Relaxed structures: I41/amd Sn(100) on Fm-3m HoTe(100)

2 cells of Sn(100) on 2 of HoTe(100), with [001] along [001]; the film is strained by +4.3% and −4.4% in the plane and +0.4% along its normal. The learned potential PET-MAD placed the film on the substrate, for up to three pairs of terminations. DFT then relaxed up to 6 Å on each side of the interface, with the rest of the substrate held and the rest of the film rigid, and the same atoms of each slab alone.

The interface (Ho8Sn16Te8), relaxed in r2SCAN+rVV10:
32
Lattice="4.3053 4.3053 0 -4.3053 4.3053 0 0 0 35.84" pbc="T T F"
Te 0.009 4.272 6.869
Te 0.009 8.578 6.869
Ho -2.144 6.425 7.559
Ho 2.161 6.425 7.559
Ho 0.009 4.268 9.975
Ho 0.008 8.573 9.975
Te -2.144 6.424 10.518
Te 2.162 6.424 10.518
Te 0.009 4.274 13.317
Te 0.009 8.579 13.317
Ho -2.144 6.426 13.556
Ho 2.162 6.427 13.556
Te -2.15 6.429 16.542
Te 2.156 6.429 16.542
Ho 0.003 4.277 17.607
Ho 0.003 8.582 17.607
Sn -0.036 2.104 19.967
Sn 2.134 4.239 19.968
Sn -2.13 4.315 19.966
Sn 0.04 6.45 19.966
Sn -0.043 2.074 22.893
Sn 2.106 4.23 22.894
Sn -2.1 4.323 22.892
Sn 0.05 6.479 22.892
Sn -0.089 2.025 26.023
Sn 2.063 4.177 26.023
Sn -2.04 4.38 26.02
Sn 0.113 6.533 26.02
Sn -1.03 1.084 28.811
Sn 1.122 3.237 28.811
Sn -1.094 5.33 28.805
Sn 1.059 7.482 28.805

The strained slab of I41/amd Sn(100) alone (Sn16), relaxed in r2SCAN+rVV10:
16
Lattice="4.3053 4.3053 0 -4.3053 4.3053 0 0 0 21.6" pbc="T T F"
Sn 0.026 2.123 6.572
Sn -2.116 4.287 6.57
Sn 2.18 4.274 6.571
Sn 0.038 6.438 6.57
Sn -1.013 1.087 9.319
Sn 1.144 3.236 9.319
Sn -1.075 5.321 9.318
Sn 1.073 7.478 9.318
Sn -0.081 2.019 12.3
Sn 2.071 4.172 12.3
Sn -2.032 4.375 12.297
Sn 0.121 6.528 12.297
Sn -1.022 1.079 15.089
Sn 1.131 3.231 15.089
Sn -1.085 5.324 15.082
Sn 1.067 7.477 15.082
